Relaxed structures from a DFT study of anatase TiO2 with 2 N for O and 1 O vacancy in 8 formula units; lowest arrangement found, stress-free

They can include metastable forms, forms that only their symmetry keeps from distorting, and reference structures, such as a clean host or a free molecule. Many lattices were held, and may come from another functional. Learned potentials proposed many of the starting structures, and made any amorphous part.

A crystal, started in the anatase structure (Ti8N2O13), relaxed in PBEsol with the lattice free:
{"group": "C2/m", "cell": {"a": 7.77, "b": 7.435, "c": 9.843, "beta": 92.09}, "sites": [["N", "4i", 0.1362, 0.5, 0.9375], ["O", "2a", 0, 0, 0], ["O", "4i", 0.093, 0.5, 0.343], ["O", "4i", 0.1195, 0, 0.3377], ["O", "8j", 0.1302, 0.24, 0.5802], ["O", "8j", 0.1388, 0.2564, 0.1802], ["Ti", "4i", 0.0865, 0.5, 0.1307], ["Ti", "4i", 0.1513, 0, 0.1411], ["Ti", "8j", 0.1219, 0.2526, 0.3835]]}

A crystal, started in the anatase structure (Ti8N2O13), relaxed in r2SCAN+rVV10 with the lattice free:
{"group": "C2/m", "cell": {"a": 7.76, "b": 7.436, "c": 9.866, "beta": 92.11}, "sites": [["N", "4i", 0.136, 0.5, 0.9371], ["O", "2a", 0, 0, 0], ["O", "4i", 0.0914, 0.5, 0.3434], ["O", "4i", 0.1204, 0, 0.3374], ["O", "8j", 0.1303, 0.2387, 0.5799], ["O", "8j", 0.14, 0.2569, 0.1806], ["Ti", "4i", 0.0874, 0.5, 0.1305], ["Ti", "4i", 0.1515, 0, 0.1411], ["Ti", "8j", 0.1219, 0.2527, 0.3833]]}

A crystal, started in the anatase structure (Ti8N2O13), relaxed in LDA with the lattice free:
{"group": "C2/m", "cell": {"a": 7.692, "b": 7.383, "c": 9.768, "beta": 92.22}, "sites": [["N", "4i", 0.1357, 0.5, 0.937], ["O", "2a", 0, 0, 0], ["O", "4i", 0.0917, 0.5, 0.3425], ["O", "4i", 0.118, 0, 0.3382], ["O", "8j", 0.1303, 0.2403, 0.5804], ["O", "8j", 0.14, 0.2563, 0.1804], ["Ti", "4i", 0.0882, 0.5, 0.1308], ["Ti", "4i", 0.1516, 0, 0.1418], ["Ti", "8j", 0.1202, 0.2525, 0.3832]]}
